Relaxed structures from a DFT study of Ti on Hf's site in a stack of monoclinic HfO2(001) between TiN(111) electrodes

They can include metastable forms and reference structures, such as a clean host or a free molecule. Learned potentials proposed many of the starting structures, and made any amorphous part.

A periodic cell (Hf71N60O144Ti81, net moment 1.3 μB), relaxed in r2SCAN:
356
Lattice="15.3412 0 0 0 10.3626 0 -0.6477 1.15 25.4566" pbc="T T T"
Ti 14.093 2.779 0.004
Ti 6.416 5.377 0.007
Ti 4.838 7.974 0.012
Ti 9.399 0.096 0.141
Ti 0.27 0.222 0.088
Ti 6.433 0.171 0.084
Ti 1.726 2.727 0.111
Ti 4.859 2.711 0.06
Ti 7.943 2.786 0.096
Ti 9.404 5.34 0.117
Ti 0.228 5.411 0.106
Ti 1.728 7.944 0.123
Ti 7.887 7.955 0.072
N 1.839 1.008 1.142
N 11.019 1.024 1.137
N 14.063 1.055 1.141
N 3.325 3.605 1.138
N 6.384 3.64 1.137
N 12.537 3.654 1.127
N 1.82 6.189 1.12
N 4.839 6.2 1.126
N 11.011 6.206 1.112
N 14.024 6.244 1.143
N 0.214 8.811 1.15
N 12.516 8.83 1.113
N 4.84 1.014 1.154
N 7.922 1.039 1.227
N 0.246 3.624 1.161
N 9.477 3.603 1.176
N 7.917 6.215 1.179
N 3.312 8.781 1.164
N 6.391 8.78 1.177
N 9.46 8.752 1.187
Ti 3.319 1.848 2.335
Ti 12.545 1.885 2.291
Ti 1.81 4.491 2.337
Ti 4.847 4.469 2.301
Ti 11.021 4.487 2.319
Ti 14.04 4.485 2.317
Ti 3.32 7.035 2.316
Ti 12.524 7.057 2.278
Ti 1.798 9.66 2.336
Ti 4.852 9.655 2.341
Ti 14.038 9.665 2.31
Ti 0.262 1.887 2.389
Ti 6.407 1.909 2.37
Ti 9.439 1.912 2.382
Ti 7.902 4.491 2.373
Ti 6.393 7.048 2.358
Ti 0.24 7.084 2.373
Ti 9.455 7.086 2.357
Ti 7.925 9.651 2.393
Ti 11.003 9.667 2.353
N 9.477 0.165 3.61
N 12.521 0.177 3.569
N 1.786 2.737 3.599
N 4.841 2.753 3.579
N 7.921 2.765 3.616
N 11.005 2.764 3.586
N 14.049 2.761 3.572
N 0.252 5.336 3.586
N 3.318 5.338 3.583
N 6.383 5.344 3.59
N 9.471 5.343 3.606
N 12.522 5.362 3.566
N 1.786 7.915 3.595
N 4.852 7.925 3.581
N 7.927 7.926 3.612
N 10.999 7.935 3.593
N 14.04 7.945 3.568
N 0.246 10.512 3.589
N 3.312 10.511 3.585
N 6.381 10.521 3.592
Ti 1.781 0.999 4.847
Ti 4.856 1.017 4.832
Ti 7.904 1.015 4.818
Ti 14.052 1.038 4.814
Ti 11.011 1.054 4.847
Ti 0.248 3.63 4.812
Ti 3.3 3.603 4.803
Ti 6.375 3.614 4.825
Ti 12.512 3.61 4.835
Ti 1.773 6.185 4.847
Ti 4.842 6.182 4.821
Ti 7.935 6.228 4.844
Ti 14.066 6.217 4.806
Ti 0.257 8.806 4.809
Ti 3.293 8.773 4.814
Ti 6.398 8.791 4.829
Ti 12.521 8.795 4.832
Ti 9.451 3.624 4.857
Ti 10.987 6.233 4.86
Ti 9.456 8.817 4.874
N 0.252 1.853 6.028
N 3.312 1.852 6.011
N 6.366 1.881 5.998
N 9.461 1.9 6.041
N 1.797 4.437 6.035
N 4.861 4.507 6.028
N 7.896 4.484 6.031
N 11.011 4.486 6.031
N 14.072 4.474 6.004
N 0.255 7.032 6.028
N 3.327 7.042 6.03
N 6.382 7.05 6.011
N 12.49 7.113 6.047
N 1.795 9.619 6.028
N 4.839 9.68 5.996
N 11.005 9.674 6.034
N 14.068 9.657 6.007
N 12.495 1.927 6.052
N 9.473 7.067 6.055
N 7.904 9.661 6.051
Ti 1.8 2.705 7.143
Ti 14.067 2.711 7.097
Ti 4.83 2.774 7.053
Ti 12.618 5.365 7.076
Ti 1.784 7.896 7.145
Ti 14.078 7.894 7.098
Ti 4.893 7.977 7.073
Ti 6.392 10.526 7.13
Ti 9.453 10.541 7.126
Ti 12.602 10.55 7.087
Ti 7.843 2.72 7.166
Ti 0.251 5.254 7.155
Ti 3.361 5.301 7.193
Ti 9.464 5.275 7.165
Ti 6.455 5.366 7.166
Ti 7.896 7.904 7.178
Ti 0.248 10.426 7.158
Ti 3.329 10.474 7.185
Ti 10.997 2.854 7.294
Ti 10.981 8.012 7.278
O 13.992 1.07 8.416
O 3.328 3.429 8.39
O 9.133 3.607 8.396
O 13.963 6.257 8.429
O 3.354 8.62 8.392
O 6.294 8.744 8.435
O 7.914 6.122 8.485
O 8.023 0.88 8.556
O 0.428 3.499 8.557
O 0.42 8.698 8.557
O 11.337 2.771 9.336
O 11.162 8.024 9.295
Hf 4.28 1.772 9.635
Hf 9.518 1.932 9.714
Hf 4.256 6.916 9.658
Hf 9.459 6.99 9.688
Hf 2.158 4.493 9.827
Hf 2.173 9.679 9.832
Hf 15.001 2.054 9.892
Hf 12.239 4.439 9.906
Ti 7.256 4.508 9.92
Hf 15.006 7.243 9.888
Hf 12.19 9.614 9.901
Hf 7.299 9.699 9.953
O 5.601 5.646 10.303
O 5.595 10.805 10.315
O 10.643 5.527 10.402
O 10.626 10.748 10.418
O 0.565 5.566 10.459
O 0.578 10.75 10.46
O 13.768 8.58 10.836
O 13.794 3.398 10.857
O 8.747 8.511 10.932
O 3.538 3.285 10.963
O 8.76 3.311 11.043
O 3.545 8.465 10.977
O 3.169 0.684 11.193
O 8.282 0.763 11.237
O 13.508 0.832 11.201
O 3.155 5.87 11.175
O 8.289 5.951 11.232
O 13.506 6.011 11.207
O 0.998 3.191 11.388
O 0.992 8.368 11.385
O 6.301 3.518 11.595
O 6.318 8.71 11.589
O 11.495 3.667 11.879
O 11.473 8.833 11.86
Hf 4.78 4.751 12.097
Hf 14.919 4.768 12.147
Hf 4.741 9.945 12.138
Hf 14.914 9.947 12.139
Hf 9.801 4.791 12.209
Hf 9.825 9.99 12.225
Hf 2.448 2.188 12.547
Hf 12.675 2.216 12.572
Hf 7.569 2.254 12.559
Hf 2.448 7.364 12.556
Hf 7.573 7.387 12.562
Hf 12.665 7.388 12.573
O 5.954 0.993 12.942
O 0.88 0.887 12.997
O 11.035 1.074 12.96
O 0.884 6.069 13.002
O 5.955 6.176 12.95
O 11.028 6.256 12.957
O 4.023 3.308 13.517
O 14.268 3.268 13.505
O 14.264 8.448 13.5
O 4.026 8.491 13.528
O 9.147 3.306 13.613
O 9.139 8.477 13.571
O 3.578 0.671 13.787
O 8.69 0.657 13.828
O 8.678 5.845 13.832
O 13.817 5.8 13.818
O 3.576 5.862 13.789
O 13.818 10.978 13.815
O 1.611 3.024 14.273
O 1.61 8.207 14.276
O 6.746 3.003 14.352
O 6.747 8.175 14.353
O 11.969 2.86 14.509
O 11.962 8.048 14.499
Hf 0.012 1.743 14.762
Hf 5.134 1.77 14.757
Hf 10.246 1.765 14.809
Hf 0.009 6.929 14.767
Hf 5.131 6.947 14.766
Hf 10.25 6.939 14.803
Hf 13.138 4.348 15.222
Hf 2.899 4.371 15.164
Hf 8.02 4.362 15.215
Hf 8.015 9.541 15.204
Hf 13.139 9.53 15.221
Hf 2.896 9.551 15.177
O 11.438 5.452 15.534
O 11.439 10.629 15.526
O 1.275 5.577 15.583
O 6.372 5.558 15.578
O 1.271 10.748 15.582
O 6.371 10.734 15.57
O 4.455 3.257 16.135
O 4.455 8.434 16.144
O 14.71 3.243 16.152
O 9.59 3.255 16.201
O 9.589 8.433 16.19
O 14.713 8.426 16.162
O 4.006 5.897 16.427
O 9.116 5.905 16.439
O 14.24 5.911 16.439
O 4.006 11.08 16.41
O 9.114 11.086 16.421
O 14.242 11.086 16.433
O 2.105 3.615 16.986
O 7.202 3.592 17.006
O 2.107 8.793 17.003
O 7.214 8.778 17.02
O 12.413 3.712 17.14
O 12.411 8.888 17.135
Hf 0.469 4.81 17.404
Hf 5.567 4.791 17.396
Hf 10.689 4.798 17.416
Hf 0.463 9.984 17.411
Hf 5.564 9.968 17.39
Hf 10.681 9.968 17.4
Hf 3.33 2.206 17.801
Hf 8.457 2.204 17.821
Hf 13.598 2.206 17.836
Hf 3.331 7.382 17.82
Hf 8.463 7.386 17.838
Hf 13.591 7.391 17.854
O 11.867 1.117 18.106
O 11.861 6.32 18.12
O 1.678 1.045 18.175
O 6.823 0.98 18.222
O 1.687 6.214 18.2
O 6.824 6.17 18.231
O -0.191 3.331 18.78
O 4.892 3.312 18.764
O 10.015 3.304 18.791
O -0.191 8.511 18.811
O 4.895 8.492 18.771
O 10.018 8.498 18.81
O 9.554 5.838 19.043
O 4.446 11.036 19.03
O 9.536 11.006 19.01
O 4.453 5.856 19.066
O 14.681 5.855 19.063
O 14.677 11.023 19.064
O 2.543 2.947 19.638
O 7.629 2.972 19.611
O 2.542 8.117 19.663
O 7.646 8.141 19.657
O 12.88 2.814 19.766
O 12.861 8.022 19.792
Hf 11.152 1.721 19.992
Hf 6.017 1.756 20.015
Hf 6.034 6.928 20.039
Hf 11.139 6.925 20.029
Hf 0.888 1.782 20.053
Hf 0.878 6.966 20.074
Hf 8.908 4.349 20.436
Hf 3.73 4.378 20.426
Hf 14.024 4.373 20.446
Hf 3.736 9.564 20.411
Hf 8.886 9.579 20.441
Hf 14.029 9.559 20.484
O 12.315 5.452 20.679
O 12.32 10.61 20.718
O 2.106 5.559 20.82
O 2.113 10.732 20.786
O 7.29 5.58 20.952
O 7.253 10.757 20.961
O 10.551 3.29 21.329
O 0.21 3.23 21.423
O 5.295 3.226 21.375
O 5.32 8.417 21.374
O 10.465 8.459 21.41
O 0.194 8.4 21.489
O 4.879 11.054 21.644
O 9.948 11.066 21.556
O 4.915 5.835 21.718
O -0.268 5.862 21.714
O 9.951 5.877 21.66
O -0.263 11.047 21.695
O 8.098 3.461 22.168
O 2.938 3.664 22.24
O 8.006 8.703 22.293
O 2.995 8.88 22.271
O 13.27 3.843 22.38
O 13.279 9.071 22.519
Hf 6.436 4.59 22.613
Hf 6.334 9.85 22.644
Hf 1.278 4.757 22.714
Hf 11.527 4.777 22.681
Hf 1.32 9.949 22.738
Hf 11.454 9.936 22.702
Hf 14.045 2.041 22.861
Hf 4.031 2.142 22.942
Hf 9.673 2.299 22.944
Hf 4.106 7.324 22.93
Hf 14.075 7.26 22.917
Hf 9.414 7.452 22.942
O 12.11 1.478 23.114
O 12.162 6.625 23.171
O 2.253 1.266 23.33
O 2.474 6.282 23.324
O 5.651 3.13 24.073
O 5.711 8.315 24.093
O -0.133 3.068 24.2
O 7.336 5.628 24.16
O 7.238 10.789 24.238
O 10.112 10.937 24.241
O 4.499 10.815 24.255
O 8.711 2.969 24.545
Ti 11.92 1.309 25.257
Ti 2.641 6.426 25.336
Ti 11.909 6.505 25.277
Ti 2.669 1.203 25.355
Ti 10.374 3.905 25.426
Ti 10.333 9.114 25.416
Ti 13.421 9.136 25.41

A periodic cell (Hf71N60O144Ti81, net moment 0.6 μB), relaxed in r2SCAN:
356
Lattice="15.3412 0 0 0 10.3626 0 -0.6477 1.15 25.4566" pbc="T T T"
Ti 4.885 7.961 0.019
Ti 9.437 0.081 0.132
Ti 0.316 0.215 0.077
Ti 6.47 0.173 0.074
Ti 1.772 2.718 0.115
Ti 4.905 2.703 0.061
Ti 7.983 2.789 0.087
Ti 9.444 5.33 0.109
Ti 0.275 5.4 0.101
Ti 1.771 7.936 0.12
Ti 7.93 7.952 0.06
N 1.882 0.997 1.142
N 11.063 1.016 1.129
N 14.112 1.049 1.135
N 3.371 3.595 1.139
N 6.428 3.633 1.133
N 12.583 3.646 1.119
N 1.864 6.18 1.118
N 4.88 6.193 1.124
N 11.057 6.198 1.098
N 14.071 6.236 1.138
N 0.263 8.805 1.149
N 12.562 8.824 1.102
N 4.881 1.003 1.151
N 7.965 1.034 1.218
N 0.292 3.616 1.161
N 9.526 3.596 1.165
N 7.96 6.209 1.168
N 9.508 8.745 1.179
N 3.355 8.771 1.163
N 6.437 8.776 1.168
Ti 3.37 1.84 2.34
Ti 12.593 1.879 2.284
Ti 1.856 4.484 2.338
Ti 4.896 4.464 2.3
Ti 11.067 4.478 2.311
Ti 14.087 4.477 2.312
Ti 3.361 7.028 2.316
Ti 9.505 7.082 2.341
Ti 12.572 7.051 2.27
Ti 4.898 9.648 2.337
Ti 1.845 9.654 2.341
Ti 11.058 9.659 2.335
Ti 14.086 9.659 2.303
Ti 0.309 1.879 2.388
Ti 6.445 1.893 2.369
Ti 9.489 1.91 2.37
Ti 7.953 4.479 2.356
Ti 6.442 7.04 2.353
Ti 0.288 7.075 2.369
Ti 7.974 9.636 2.382
N 12.572 0.17 3.561
N 1.836 2.725 3.602
N 4.894 2.743 3.58
N 7.982 2.755 3.6
N 11.059 2.755 3.571
N 14.099 2.752 3.566
N 0.3 5.326 3.584
N 3.363 5.327 3.581
N 6.43 5.333 3.573
N 9.523 5.335 3.587
N 12.574 5.354 3.557
N 1.835 7.907 3.6
N 4.899 7.917 3.578
N 7.978 7.919 3.596
N 11.051 7.934 3.575
N 14.091 7.939 3.562
N 0.299 10.504 3.588
N 3.359 10.504 3.593
N 6.431 10.519 3.582
N 9.525 10.52 3.597
Ti 4.901 1 4.842
Ti 7.966 1.024 4.809
Ti 11.053 1.047 4.842
Ti 14.113 1.026 4.809
Ti 0.309 3.62 4.817
Ti 3.351 3.585 4.808
Ti 6.459 3.596 4.798
Ti 12.572 3.604 4.823
Ti 1.817 6.168 4.847
Ti 4.887 6.183 4.807
Ti 7.984 6.209 4.803
Ti 11.05 6.228 4.835
Ti 14.117 6.212 4.802
Ti 0.307 8.797 4.811
Ti 3.354 8.768 4.824
Ti 6.445 8.798 4.819
Ti 12.575 8.786 4.822
Ti 1.827 0.99 4.859
Ti 9.514 3.611 4.858
Ti 9.51 8.794 4.856
N 0.303 1.841 6.034
N 3.368 1.85 6.034
N 6.444 1.877 6.002
N 9.527 1.883 6.015
N 12.538 1.924 6.041
N 1.845 4.421 6.029
N 4.906 4.483 5.977
N 7.988 4.458 6.018
N 11.057 4.484 6.022
N 14.115 4.469 6.001
N 0.305 7.023 6.031
N 3.379 7.029 6.035
N 6.447 7.048 5.978
N 9.533 7.064 6.009
N 12.54 7.107 6.037
N 1.845 9.608 6.034
N 14.116 9.647 6.003
N 4.891 9.67 5.999
N 7.972 9.658 6.03
N 11.05 9.666 6.024
Ti 14.119 2.706 7.094
Ti 4.943 2.78 7.071
Ti 0.293 5.238 7.146
Ti 6.478 5.297 7.108
Ti 9.506 5.378 7.108
Ti 12.648 5.361 7.071
Ti 1.837 7.882 7.146
Ti 7.968 7.884 7.141
Ti 14.119 7.886 7.093
Ti 4.974 7.969 7.082
Ti 6.462 10.5 7.102
Ti 12.646 10.54 7.076
Ti 9.503 10.554 7.121
Ti 1.83 2.698 7.155
Ti 7.959 2.702 7.156
Ti 3.389 5.269 7.193
Ti 0.29 10.416 7.162
Ti 3.375 10.472 7.198
Ti 11.03 2.837 7.277
Ti 11.031 8.015 7.279
O 5.05 6.205 8.194
O 13.998 1.063 8.416
O 3.43 3.46 8.416
O 6.401 3.625 8.412
O 13.999 6.25 8.42
O 3.397 8.558 8.429
O 6.397 8.786 8.385
O 7.954 0.895 8.543
O 7.97 6.075 8.47
O 0.429 3.518 8.554
O 0.435 8.683 8.56
O 11.193 2.871 9.297
O 11.16 8.041 9.298
Hf 4.171 1.755 9.654
Hf 9.475 1.931 9.709
Hf 4.037 6.861 9.74
Hf 9.449 7.019 9.672
Hf 2.101 4.435 9.827
Hf 2.133 9.685 9.814
Hf 14.985 2.063 9.893
Hf 12.204 4.48 9.891
Hf 14.989 7.254 9.902
Hf 12.173 9.641 9.885
Ti 7.035 4.592 10.017
Hf 7.242 9.739 9.972
O 5.556 0.499 10.333
O 10.602 5.557 10.405
O 10.579 10.747 10.399
O 0.535 5.56 10.468
O 0.533 10.738 10.466
O 13.74 3.402 10.838
O 13.731 8.581 10.837
O 8.674 3.355 10.947
O 8.695 8.527 10.912
O 3.468 3.258 11.013
O 3.493 8.476 11.03
O 3.112 0.684 11.198
O 8.24 0.784 11.241
O 13.461 0.838 11.193
O 8.222 5.968 11.222
O 13.462 6.015 11.198
O 3.096 5.847 11.279
O 0.929 3.19 11.425
O 0.94 8.363 11.411
O 6.266 3.619 11.637
O 6.28 8.772 11.617
O 11.428 3.659 11.848
O 11.434 8.846 11.859
Hf 14.874 4.771 12.147
Hf 14.863 9.948 12.142
Hf 4.685 4.761 12.191
Hf 9.745 4.8 12.183
Hf 4.678 9.96 12.162
Hf 9.786 9.992 12.217
Hf 7.518 2.27 12.548
Hf 7.508 7.402 12.547
Hf 2.386 2.184 12.576
Hf 12.625 2.228 12.559
Hf 2.384 7.381 12.602
Hf 12.617 7.393 12.567
O 5.896 1.035 12.937
O 10.988 1.079 12.949
O 5.875 6.214 12.929
O 10.975 6.255 12.945
O 0.831 0.877 13.011
O 0.826 6.073 13.023
O 14.214 3.271 13.502
O 14.214 8.449 13.506
O 3.953 3.289 13.564
O 9.092 3.307 13.573
O 3.98 8.502 13.563
O 9.088 8.482 13.556
O 3.534 0.668 13.795
O 8.64 0.665 13.822
O 8.623 5.847 13.817
O 13.76 5.803 13.817
O 3.522 5.87 13.846
O 13.764 10.982 13.811
O 1.548 3.03 14.293
O 1.556 8.212 14.31
O 6.703 3.01 14.354
O 6.709 8.171 14.363
O 11.913 2.873 14.492
O 11.909 8.051 14.492
Hf -0.044 1.743 14.768
Hf 5.091 1.778 14.771
Hf 10.2 1.767 14.799
Hf -0.051 6.927 14.779
Hf 10.199 6.941 14.792
Hf 5.086 6.96 14.79
Hf 13.089 4.35 15.218
Hf 2.845 4.369 15.197
Hf 7.977 4.371 15.208
Hf 7.975 9.545 15.2
Hf 13.091 9.531 15.217
Hf 2.854 9.558 15.201
O 11.391 5.46 15.527
O 11.393 10.636 15.517
O 1.226 5.582 15.598
O 6.327 5.558 15.572
O 6.328 10.732 15.566
O 1.229 10.757 15.591
O 14.663 3.248 16.154
O 4.419 3.26 16.158
O 9.548 3.261 16.181
O 4.419 8.439 16.165
O 9.55 8.438 16.182
O 14.668 8.432 16.168
O 9.071 5.912 16.432
O 14.191 5.915 16.439
O 3.968 11.084 16.415
O 9.073 11.092 16.417
O 14.197 11.089 16.431
O 3.972 5.901 16.452
O 2.063 3.62 17.007
O 7.169 3.602 17.006
O 2.072 8.802 17.021
O 7.182 8.787 17.023
O 12.367 3.713 17.133
O 12.366 8.892 17.129
Hf 0.425 4.818 17.413
Hf 5.535 4.797 17.408
Hf 10.649 4.807 17.41
Hf 0.423 9.991 17.416
Hf 5.531 9.974 17.398
Hf 10.639 9.974 17.397
Hf 3.3 2.211 17.815
Hf 8.424 2.212 17.818
Hf 13.561 2.212 17.834
Hf 3.3 7.387 17.836
Hf 8.431 7.394 17.839
Hf 13.552 7.399 17.855
O 11.831 1.122 18.095
O 11.825 6.323 18.115
O 1.647 1.049 18.179
O 6.792 0.99 18.222
O 1.655 6.216 18.207
O 6.792 6.181 18.232
O -0.223 3.334 18.781
O 4.865 3.321 18.776
O 9.984 3.31 18.78
O -0.221 8.514 18.813
O 4.869 8.5 18.782
O 9.987 8.504 18.807
O 9.522 5.843 19.041
O 4.418 11.043 19.028
O 9.501 11.012 19.008
O 4.427 5.864 19.078
O 14.649 5.86 19.06
O 14.646 11.028 19.059
O 2.52 2.949 19.648
O 7.604 2.98 19.612
O 2.517 8.118 19.673
O 7.62 8.149 19.66
O 12.85 2.818 19.759
O 12.83 8.025 19.786
Hf 11.127 1.72 19.985
Hf 5.991 1.764 20.019
Hf 6.011 6.936 20.048
Hf 11.11 6.929 20.027
Hf 0.863 1.783 20.053
Hf 0.856 6.965 20.076
Hf 3.709 4.383 20.436
Hf 8.887 4.352 20.437
Hf 14 4.375 20.445
Hf 3.715 9.569 20.417
Hf 8.853 9.588 20.449
Hf 14.007 9.558 20.481
O 12.291 5.455 20.67
O 12.291 10.602 20.696
O 2.086 5.563 20.827
O 2.09 10.734 20.788
O 7.276 5.589 20.953
O 7.228 10.772 20.972
O 10.539 3.294 21.318
O 0.193 3.231 21.42
O 5.285 3.239 21.382
O 5.304 8.432 21.381
O 10.434 8.459 21.409
O 0.184 8.402 21.487
O 4.851 11.069 21.631
O 9.934 11.069 21.553
O 4.904 5.844 21.718
O -0.283 5.861 21.71
O 9.938 5.884 21.663
O -0.28 11.048 21.691
O 8.094 3.469 22.175
O 2.92 3.663 22.246
O 7.976 8.72 22.301
O 2.979 8.881 22.274
O 13.26 3.845 22.375
O 13.267 9.064 22.494
Hf 6.428 4.605 22.623
Hf 1.262 4.76 22.724
Hf 11.519 4.786 22.676
Hf 6.297 9.877 22.666
Hf 11.447 9.931 22.69
Hf 1.31 9.957 22.74
Hf 14.056 2.054 22.862
Hf 4.034 2.157 22.946
Hf 9.674 2.304 22.935
Hf 4.1 7.332 22.934
Hf 14.095 7.271 22.918
Hf 9.369 7.457 22.936
O 12.133 1.463 23.101
O 12.204 6.605 23.176
O 2.273 1.256 23.34
O 2.478 6.277 23.329
O 5.684 3.123 24.07
O 7.381 5.639 24.146
O 5.731 8.305 24.092
O -0.091 3.078 24.19
O 4.561 10.797 24.222
O 7.277 10.793 24.233
O 10.145 10.937 24.235
O 8.744 2.963 24.548
Ti 11.96 1.306 25.245
Ti 2.677 6.413 25.341
Ti 11.954 6.498 25.271
Ti 2.709 1.196 25.361
Ti 10.414 3.897 25.42
Ti 5.805 6.524 25.449
Ti 10.368 9.107 25.409
Ti 13.465 9.131 25.412
Ti 13.493 3.921 25.453
